Relaxed structures from a DFT study of an interstitial N2 molecule in amorphous In-Ga-Zn oxide (In:Ga:Zn = 3:1:1)

They can include metastable forms and reference structures, such as a clean host or a free molecule. Learned potentials proposed many of the starting structures, and made any amorphous part.

A periodic cell (Ga14In42N2O98Zn14), relaxed in r2SCAN:
170
Lattice="12.9138 0 0 0 12.9138 0 0 0 12.9138" pbc="T T T"
In 4.84 10.626 0.099
O 3.755 12.473 0.258
Ga 5.102 0.832 0.394
O 11.293 1.818 0.376
O 4.042 2.454 0.391
Ga 9.41 1.454 0.463
O 8.725 9.677 0.501
O 1.082 5.909 0.61
In 1.975 2.488 0.72
O 11.658 8.381 0.678
Zn 2.37 9.055 0.926
O 11.276 4.86 1.04
In 12.912 12.765 0.996
O 8.561 6.056 1.12
O 6.459 11.76 1.107
O 5.955 5.176 1.153
O 1.085 10.855 1.218
Ga 2.779 5.834 1.271
O 6.215 8.357 1.467
O 6.108 1.536 1.726
Ga 11.791 3.061 1.715
O 3.639 7.366 1.669
Ga 12.558 9.7 1.726
O 11.34 11.262 1.673
In 12.42 6.656 1.754
O 3.811 10.14 1.926
O 1.791 0.684 2.004
O 0.651 3.222 2.114
In 5.163 3.466 2.078
O 1.058 8.326 2.123
In 7.465 10.048 2.146
O 8.965 1.135 2.198
O 3.138 4.31 2.199
Ga 7.32 0.241 2.419
In 2.786 11.845 2.391
In 7.051 6.567 2.562
O 12.061 0.722 2.78
In 9.752 5.02 2.819
In 4.651 8.599 3.098
O 8.358 11.659 3.079
O 10.802 3.283 3.23
In 10.295 12.529 3.193
O 8.324 8.429 3.332
O 11.007 6.622 3.494
O 12.043 9.277 3.462
O 7.886 4.985 3.617
O 0.8 6.084 3.634
In 0.846 0.834 3.938
In 1.866 4.128 3.885
Ga 1.421 7.856 3.883
O 6.03 10.005 3.94
O 5.279 3.309 4.075
O 5.787 7.114 4.072
O 1.22 11.579 4.15
O 6.707 0.643 4.215
In 10.223 8.625 4.155
O 3.909 12.487 4.175
O 3.159 7.951 4.417
O 2.412 2.123 4.526
Zn 4.428 1.618 4.58
O 10.745 10.959 4.721
Ga 12.66 10.45 4.881
O 10 0.812 4.973
Zn 6.773 4.226 4.991
In 5.935 11.811 4.973
Zn 8.208 1.43 5.109
O 0.198 3.789 5.242
In 12.165 5.702 5.162
In 11.222 2.561 5.258
O 0.662 8.74 5.317
In 7.303 8.847 5.286
O 10.429 4.605 5.558
O 2.945 4.864 5.638
In 4.339 6.609 5.562
In 2.634 11.555 5.782
O 12.84 1.207 5.856
O 9.225 8.268 5.964
O 8.062 3.132 6.083
O 7.643 10.947 6.112
Zn 1.369 2.487 6.255
In 9.717 11.816 6.303
O 5.722 5.221 6.368
O 5.034 1.876 6.455
O 5.804 8.067 6.56
O 0.008 11.069 6.593
O 2.793 9.772 6.744
O 4.77 11.694 6.715
O 0.318 6.502 6.758
Ga 1.591 8.344 6.899
In 4.3 3.839 7.104
Ga 9.491 4.332 7.124
O 8.288 0.465 7.188
Zn 1.822 5.313 7.258
O 3.03 7.129 7.259
O 2.109 12.798 7.34
In 4.654 9.582 7.525
In 6.926 2.144 7.574
O 2.652 2.525 7.611
O 10.654 2.78 7.578
Zn 6.765 6.593 7.575
In 0.021 0.018 7.723
O 10.824 0.011 7.729
In 3.912 0.694 7.881
O 8.196 5.324 7.931
Zn 9.408 8.684 7.904
O 10.241 10.381 7.865
Zn 12.221 9.938 8.049
In 7.09 11.815 8.111
Ga 9.716 1.328 8.439
O 10.813 5.165 8.501
O 0.652 8.606 8.479
O 6.316 10.028 8.616
O 5.865 0.557 8.729
O 5.665 3.359 8.732
O 3.232 4.861 8.706
O 0.537 4.533 8.794
In 12.51 6.613 8.765
Ga 11.829 3.581 8.955
Ga 3.705 6.703 9.024
O 8.008 7.843 8.952
O 8.343 2.372 9.141
O 10.873 7.863 9.155
O 0.093 1.888 9.269
O 5.565 6.498 9.252
O 12.483 11.493 9.349
O 4.107 8.674 9.401
In 1.992 3.028 9.53
N 4.252 11.42 9.484
In 9.312 6.303 9.574
In 10.33 11.639 9.637
Zn 6.489 4.832 9.73
O 8.261 11.82 9.838
O 3.436 1.409 10.11
O 2.231 7.023 10.136
In 6.323 8.535 10.066
O 10.355 0.846 10.196
In 5.557 1.939 10.328
In 2.339 9.121 10.477
N 4.537 11.61 10.523
Zn 9.171 3.061 10.713
O 8.214 4.878 10.718
O 11.187 3.494 10.782
O 2.036 11.313 10.87
O 12.462 6.261 10.974
Ga 0.237 11.084 11.024
O 10.495 10.06 11.071
In 12.062 1.445 11.213
In 11.536 8.231 11.317
O 5.835 3.756 11.415
O 0.434 9.275 11.388
Zn 2.596 0.148 11.468
In 1.49 5.715 11.485
O 2.086 3.698 11.561
O 9.949 6.823 11.63
O 6.311 10.1 11.638
In 7.412 11.884 11.726
O 6.126 0.636 11.795
O 6.725 7.217 11.774
Zn 4.048 3.995 11.95
Zn 11.117 5.127 11.982
O 12.067 12.196 12.039
O 1.037 1.134 12.296
O 3.593 8.989 12.302
O 3.584 5.793 12.446
O 8.661 2.917 12.605
In 7.444 4.644 12.66
O 9.087 12.676 12.665
In 8.508 7.768 12.785
In 4.98 7.324 12.899
In 10.28 10.981 12.87

A periodic cell (Ga14In42N2O98Zn14), relaxed in HSE06:
170
Lattice="12.9138 0 0 0 12.9138 0 0 0 12.9138" pbc="T T T"
In 4.872 10.68 0.149
O 3.798 12.501 0.163
O 11.248 1.811 0.34
Ga 5.109 0.861 0.398
Ga 9.377 1.415 0.431
O 4.02 2.473 0.418
O 1.107 5.91 0.605
O 8.77 9.593 0.567
In 1.967 2.433 0.704
O 11.677 8.335 0.671
O 11.298 4.831 1.03
Zn 2.364 9.086 0.979
In 0.017 12.697 0.978
O 8.542 6.027 1.109
O 5.977 5.121 1.176
O 6.419 11.744 1.246
Ga 2.797 5.855 1.281
O 1.066 10.803 1.259
O 6.207 8.353 1.495
O 11.328 11.246 1.643
Ga 11.796 2.994 1.707
In 12.439 6.621 1.738
O 3.596 7.426 1.656
Ga 12.506 9.663 1.748
O 6.079 1.532 1.76
O 1.812 0.614 1.991
O 3.818 10.172 1.967
O 0.666 3.171 2.089
In 5.15 3.459 2.11
O 8.933 1.086 2.158
O 3.158 4.36 2.241
O 1.013 8.318 2.16
In 7.48 10.03 2.166
Ga 7.294 0.191 2.434
In 2.725 11.78 2.524
In 7.043 6.544 2.569
O 12.059 0.739 2.704
In 9.751 4.971 2.749
In 4.649 8.587 3.118
O 8.398 11.626 3.085
O 10.811 3.27 3.214
In 10.295 12.551 3.185
O 8.28 8.388 3.378
O 11.015 6.543 3.47
O 11.936 9.273 3.486
O 7.935 5.016 3.638
O 0.798 6.067 3.636
In 0.816 0.884 3.886
In 1.889 4.133 3.887
Ga 1.412 7.837 3.897
O 5.655 6.975 3.974
O 6.028 9.972 3.984
O 5.305 3.294 4.09
In 10.201 8.439 4.126
O 1.144 11.606 4.117
O 6.671 0.577 4.225
O 3.813 12.401 4.33
O 3.142 7.95 4.428
O 2.417 2.113 4.49
Zn 4.425 1.636 4.629
O 10.838 11.126 4.747
O 9.965 0.861 4.943
Ga 12.611 10.468 4.87
Zn 6.787 4.245 4.995
In 5.847 11.779 4.982
Zn 8.152 1.405 5.147
In 12.178 5.636 5.145
O 0.209 3.746 5.189
In 11.207 2.547 5.259
O 0.668 8.772 5.305
In 7.369 8.934 5.337
In 4.332 6.593 5.546
O 10.457 4.566 5.588
O 2.946 4.855 5.645
O 12.853 1.199 5.834
In 2.398 11.541 5.86
O 9.269 8.278 5.965
O 8.046 3.135 6.105
O 7.686 10.966 6.094
Zn 1.395 2.471 6.23
In 9.707 11.838 6.295
O 5.714 5.231 6.377
O 5.044 1.908 6.487
O 5.843 8.077 6.502
O 0.169 11.103 6.571
O 0.297 6.465 6.727
O 2.862 9.78 6.712
Ga 1.63 8.368 6.872
O 4.952 11.726 6.86
In 4.308 3.868 7.136
Ga 9.495 4.316 7.141
O 8.27 0.487 7.175
O 3.045 7.145 7.248
Zn 1.826 5.329 7.256
O 2.123 12.844 7.402
In 4.698 9.566 7.521
In 6.939 2.181 7.621
O 2.656 2.556 7.611
O 10.665 2.769 7.598
Zn 6.77 6.597 7.568
O 10.829 0.014 7.697
In 0.015 0.069 7.745
O 10.321 10.374 7.822
In 3.939 0.726 7.877
O 8.215 5.337 7.931
Zn 9.457 8.687 7.923
Zn 12.293 9.972 8.014
In 7.003 11.842 8.033
Ga 9.719 1.311 8.443
O 0.641 8.572 8.412
O 10.805 5.157 8.522
O 6.356 10.013 8.608
O 3.226 4.895 8.707
In 12.491 6.606 8.727
O 5.871 0.618 8.774
O 5.668 3.389 8.754
O 0.528 4.526 8.785
Ga 11.826 3.577 8.962
Ga 3.713 6.732 9.025
O 8.034 7.855 8.964
O 8.381 2.387 9.143
O 5.573 6.529 9.24
O 10.875 7.839 9.171
O 0.095 1.881 9.278
O 12.499 11.509 9.328
O 4.121 8.69 9.4
N 4.078 11.35 9.442
In 1.98 3.042 9.523
In 9.304 6.301 9.578
In 10.34 11.604 9.601
O 8.272 11.842 9.707
Zn 6.46 4.869 9.767
O 3.423 1.438 10.107
In 6.349 8.57 10.067
O 10.38 0.787 10.172
O 2.286 7.058 10.188
In 5.508 1.976 10.348
N 4.618 11.731 10.306
In 2.397 9.14 10.543
Zn 9.165 3.11 10.712
O 11.183 3.476 10.778
O 8.188 4.911 10.754
O 2.038 11.297 10.891
O 12.483 6.261 10.953
Ga 0.235 11.073 11.001
O 10.493 10.063 11.069
In 12.045 1.421 11.215
In 11.542 8.224 11.303
O 0.432 9.265 11.329
O 5.809 3.773 11.426
Zn 2.609 0.141 11.459
O 2.088 3.725 11.542
In 1.502 5.735 11.483
In 7.394 11.974 11.547
O 9.964 6.819 11.625
O 6.307 10.213 11.637
O 6.175 0.722 11.821
O 6.7 7.317 11.78
Zn 4.034 4.022 11.994
Zn 11.15 5.123 11.971
O 12.077 12.173 12.034
O 1.022 1.12 12.29
O 3.622 9.05 12.342
O 3.614 5.827 12.474
O 8.639 2.891 12.591
O 9.037 12.642 12.612
In 7.425 4.586 12.683
In 8.516 7.726 12.777
In 4.965 7.392 12.909
In 10.23 10.966 12.867
